Relaxed surfaces of Pd3Au5 (P-4m2)

Miller indices refer to the conventional cell with roughly a = 4.0 Å, c = 8.1 Å. A slab's termination, or an adsorbate's site, needn't be the most stable one. Unless it was free, the lattice is the bulk crystal's, which may come from another functional.

A (112) slab (20 Au and 12 Pd atoms), relaxed in RPBE:
32
Lattice="5.8183 0 0 0 10.07 0 0 0 21.4428" pbc="T T F"
Au 4.337 0.79 7.104
Au 0.003 3.353 7.082
Au 2.902 3.353 7.086
Au 4.377 5.873 7.137
Au 0.008 8.369 7.147
Pd 1.439 0.831 7.198
Pd 1.46 5.864 7.214
Pd 2.912 8.378 7.213
Au 2.908 1.678 9.526
Au 5.816 1.678 9.524
Au 1.459 4.207 9.546
Pd 4.365 4.199 9.51
Pd 0.002 6.713 9.541
Au 2.917 6.703 9.548
Au 1.453 9.194 9.543
Pd 4.37 9.219 9.534
Pd 1.46 2.516 11.909
Au 4.362 2.542 11.9
Au 0.007 5.033 11.894
Pd 2.911 5.022 11.902
Pd 1.455 7.536 11.933
Au 4.369 7.529 11.897
Au 2.907 10.058 11.919
Au 5.817 10.058 11.916
Pd 4.348 0.835 14.244
Pd 0.003 3.358 14.23
Pd 4.369 5.872 14.229
Au 1.428 0.876 14.339
Au 2.917 3.367 14.296
Au 1.468 5.863 14.306
Au 2.912 8.383 14.36
Au 5.811 8.382 14.357

A (112) slab with H added as an adsorbate (20 Au, 1 H and 12 Pd atoms), relaxed in RPBE with the first 16 atoms held:
33
Lattice="5.8183 0 0 0 10.07 0 0 0 21.4428" pbc="T T F"
Au 0.003 3.353 5.832
Au 2.902 3.353 5.836
Pd 1.439 0.831 5.948
Au 4.337 0.79 5.854
Au 4.377 5.873 5.887
Au 0.008 8.369 5.897
Pd 1.46 5.864 5.964
Pd 2.912 8.378 5.963
Au 2.908 1.678 8.276
Au 5.816 1.678 8.274
Au 1.459 4.207 8.296
Pd 4.365 4.199 8.26
Pd 0.002 6.713 8.291
Au 2.917 6.703 8.298
Au 1.453 9.194 8.293
Pd 4.37 9.219 8.284
Pd 2.907 4.997 10.65
Au 5.817 5.009 10.642
Au 4.364 7.501 10.649
Pd 1.458 2.492 10.667
Au 4.359 2.519 10.65
Pd 1.45 7.516 10.675
Au 2.902 10.034 10.662
Au 5.813 10.037 10.66
Pd 4.338 0.776 12.984
Pd 5.816 3.309 12.998
Au 1.443 5.845 13.035
Pd 4.342 5.838 13.006
Au 1.418 0.83 13.077
Au 2.865 3.306 13.058
Au 2.899 8.346 13.093
Au 5.798 8.351 13.094
H 4.446 4.192 13.71

A (112) slab with H added as an adsorbate (20 Au, 1 H and 12 Pd atoms), relaxed in RPBE with the first 16 atoms held:
33
Lattice="5.8183 0 0 0 10.07 0 0 0 21.4428" pbc="T T F"
Au 0.003 3.353 5.832
Au 2.902 3.353 5.836
Pd 1.439 0.831 5.948
Au 4.337 0.79 5.854
Au 4.377 5.873 5.887
Au 0.008 8.369 5.897
Pd 1.46 5.864 5.964
Pd 2.912 8.378 5.963
Au 2.908 1.678 8.276
Au 5.816 1.678 8.274
Au 1.459 4.207 8.296
Pd 4.365 4.199 8.26
Pd 0.002 6.713 8.291
Au 2.917 6.703 8.298
Au 1.453 9.194 8.293
Pd 4.37 9.219 8.284
Au 4.365 2.53 10.648
Au 0 5.016 10.637
Au 4.37 7.509 10.644
Pd 1.46 2.497 10.655
Pd 2.905 5.013 10.657
Pd 1.46 7.516 10.683
Au 0 10.042 10.659
Au 2.909 10.042 10.663
Pd 4.349 0.81 12.981
Pd 0.011 3.334 13.018
Au 2.916 3.329 13.029
Pd 4.348 5.859 13.019
Au 1.429 0.85 13.075
Au 1.473 5.857 13.083
Au 2.905 8.357 13.089
Au 5.803 8.382 13.096
H 5.612 4.906 13.759
